Relaxed surfaces of NbSiAs (P4/nmm)

Miller indices refer to the conventional cell with roughly a = 3.5 Å, c = 7.9 Å. A slab's termination, or an adsorbate's site, needn't be the most stable one. Unless it was free, the lattice is the bulk crystal's, which may come from another functional.

A (001) slab (2 As, 2 Nb and 2 Si atoms), relaxed in RPBE:
6
Lattice="3.5281 0 0 0 3.5281 0 0 0 20.9845" pbc="T T F"
As 2.646 2.646 7.416
Nb 0.882 0.882 8.481
Si 2.646 0.882 10.492
Si 0.882 2.646 10.492
Nb 2.646 2.646 12.504
As 0.882 0.882 13.569

A (001) slab with H added as an adsorbate (4 As, 1 H, 4 Nb and 4 Si atoms), relaxed in RPBE with the first 8 atoms held:
13
Lattice="3.5281 3.5281 0 -3.5281 3.5281 0 0 0 20.9845" pbc="T T F"
As -0.882 2.646 6.166
As 2.646 2.646 6.166
Nb 0.882 0.882 7.231
Nb 0.882 4.41 7.231
Si -0.882 0.882 9.242
Si -2.646 2.646 9.242
Si 0.882 2.646 9.242
Si -0.882 4.41 9.242
Nb -0.882 2.646 11.257
Nb 2.646 2.646 11.257
As 0.882 0.882 12.276
As 0.882 4.41 12.436
H 0.882 0.882 13.801

A (001) slab with H added as an adsorbate (4 As, 1 H, 4 Nb and 4 Si atoms), relaxed in RPBE with the first 8 atoms held:
13
Lattice="3.5281 3.5281 0 -3.5281 3.5281 0 0 0 20.9845" pbc="T T F"
As -0.882 2.646 6.166
As 2.646 2.646 6.166
Nb 0.882 0.882 7.231
Nb 0.882 4.41 7.231
Si -0.882 0.882 9.242
Si -2.646 2.646 9.242
Si 0.882 2.646 9.242
Si -0.882 4.41 9.242
Nb 2.646 2.646 11.236
Nb -0.882 2.646 11.328
As 0.882 0.882 12.364
As 0.882 4.41 12.364
H 2.646 2.646 13.05
